Relaxed surfaces of CaCd2As2 (P-3m1)

Miller indices refer to the conventional cell with roughly a = 4.4 Å, c = 7.1 Å. A slab's termination, or an adsorbate's site, needn't be the most stable one. Unless it was free, the lattice is the bulk crystal's, which may come from another functional.

A (11-20) slab (12 As, 6 Ca and 12 Cd atoms), relaxed in r2SCAN:
30
Lattice="7.1033 0 0 0 7.5685 0 0 0 25.9442" pbc="T T F"
As 5.322 2.423 7.263
As 1.781 5.146 7.263
Cd 2.663 2.64 7.6
Cd 4.441 4.928 7.6
Ca 0 0 7.658
Ca 0 3.784 9.502
Cd 4.578 1.317 9.603
Cd 2.525 6.251 9.603
As 1.667 1.248 9.653
As 5.436 6.32 9.653
Ca 0 0 11.907
Cd 2.607 2.511 11.867
As 5.425 2.529 11.865
As 1.679 5.039 11.865
Cd 4.497 5.058 11.867
Ca 0 3.784 14.037
As 1.679 1.255 14.08
Cd 4.497 1.273 14.077
Cd 2.607 6.295 14.077
As 5.425 6.313 14.08
Cd 2.525 2.467 16.342
As 5.436 2.536 16.291
As 1.667 5.033 16.291
Cd 4.578 5.101 16.342
Ca 0 0 16.442
Cd 4.441 1.144 18.344
Ca 0 3.784 18.286
Cd 2.663 6.425 18.344
As 1.781 1.361 18.681
As 5.322 6.207 18.681

A (11-20) slab (18 As, 9 Ca and 18 Cd atoms), relaxed in r2SCAN with the first 15 atoms held:
45
Lattice="7.1033 0 0 0 7.5685 0 0 0 32.4987" pbc="T T F"
As 1.685 1.261 14.065
Cd 4.5 1.261 14.065
Ca 0 3.784 14.065
Cd 2.603 6.307 14.065
As 5.418 6.307 14.065
Ca 0 0 16.249
Cd 2.603 2.523 16.249
As 5.418 2.523 16.249
As 1.685 5.046 16.249
Cd 4.5 5.046 16.249
As 1.685 1.261 18.434
Cd 4.5 1.261 18.434
Ca 0 3.784 18.434
Cd 2.603 6.307 18.434
As 5.418 6.307 18.434
As 5.323 2.421 7.244
As 1.78 5.147 7.244
Ca 0 0 7.643
Cd 2.658 2.643 7.577
Cd 4.445 4.926 7.577
Ca 0 3.784 9.489
As 1.67 1.249 9.638
Cd 4.574 1.321 9.586
Cd 2.529 6.247 9.586
As 5.433 6.32 9.638
Cd 2.611 2.521 11.847
As 5.428 2.524 11.849
As 1.675 5.044 11.849
Cd 4.493 5.048 11.847
Ca 0 0 11.876
Ca 0 0 20.622
As 5.428 2.524 20.65
As 1.675 5.044 20.65
Cd 2.611 2.521 20.652
Cd 4.493 5.048 20.652
As 1.67 1.249 22.861
Cd 4.574 1.321 22.913
Cd 2.529 6.247 22.913
As 5.433 6.32 22.861
Ca 0 3.784 23.01
Ca 0 0 24.856
Cd 2.658 2.643 24.922
Cd 4.445 4.926 24.922
As 5.323 2.421 25.255
As 1.78 5.147 25.255
